Relaxed crystal structures

HoFe3Ge2 (P63/mmc), relaxed in r2SCAN:
{"group": "P6_3/mmc", "cell": {"a": 4.02, "c": 13.478}, "sites": [["Ho", "2b", 0, 0, 0.25], ["Fe", "2a", 0, 0, 0], ["Fe", "4f", "1/3", "2/3", 0.0689], ["Ge", "4f", "1/3", "2/3", 0.6154]]}

Ho3Fe4Ge4 (Immm), relaxed in r2SCAN:
{"group": "Immm", "cell": {"a": 4.173, "b": 6.786, "c": 13.531}, "sites": [["Ho", "2a", 0, 0, 0], ["Ho", "4j", 0.5, 0, 0.372], ["Fe", "8l", 0, 0.3222, 0.3279], ["Ge", "4h", 0, 0.1947, 0.5], ["Ge", "4i", 0, 0, 0.2219]]}

TbHoFe4 (F-43m), relaxed in r2SCAN:
{"group": "F-43m", "cell": {"a": 7.309}, "sites": [["Tb", "4a", 0, 0, 0], ["Ho", "4c", 0.25, 0.25, 0.25], ["Fe", "16e", 0.6249, 0.6249, 0.6249]]}

HoFe2Ge2 (I4/mmm), relaxed in r2SCAN:
{"group": "I4/mmm", "cell": {"a": 3.899, "c": 10.855}, "sites": [["Ho", "2a", 0, 0, 0], ["Fe", "4d", 0, 0.5, 0.25], ["Ge", "4e", 0, 0, 0.3864]]}

HoFe4Ge2 (P42/mnm), relaxed in r2SCAN:
{"group": "P4_2/mnm", "cell": {"a": 7.696, "c": 3.557}, "sites": [["Ho", "2a", 0, 0, 0], ["Fe", "8i", 0.1519, 0.578, 0], ["Ge", "4f", 0.2836, 0.2836, 0]]}

Ho2Fe3Al (R-3m), relaxed in r2SCAN:
{"group": "R-3m", "cell": {"a": 5.26, "c": 12.786}, "sites": [["Ho", "6c", 0, 0, 0.3763], ["Fe", "9d", 0.5, 0, 0.5], ["Al", "3a", 0, 0, 0]]}

Ho2MgFe3 (R-3m), relaxed in r2SCAN:
{"group": "R-3m", "cell": {"a": 5.355, "c": 13.094}, "sites": [["Ho", "6c", 0, 0, 0.3781], ["Fe", "9d", 0.5, 0, 0.5], ["Mg", "3a", 0, 0, 0]]}

HoFeRu (Imma), relaxed in r2SCAN:
{"group": "Imma", "cell": {"a": 5.156, "b": 5.381, "c": 7.323}, "sites": [["Ho", "4e", 0, 0.25, 0.6262], ["Fe", "4c", 0.25, 0.25, 0.25], ["Ru", "4a", 0, 0, 0]]}

HoFe2B2 (I4/mmm), relaxed in r2SCAN:
{"group": "I4/mmm", "cell": {"a": 3.457, "c": 9.667}, "sites": [["Ho", "2a", 0, 0, 0], ["Fe", "4d", 0, 0.5, 0.25], ["B", "4e", 0, 0, 0.3775]]}

HoFe2Si2 (I4/mmm), relaxed in r2SCAN:
{"group": "I4/mmm", "cell": {"a": 3.842, "c": 10.43}, "sites": [["Ho", "2a", 0, 0, 0], ["Fe", "4d", 0, 0.5, 0.25], ["Si", "4e", 0, 0, 0.3863]]}
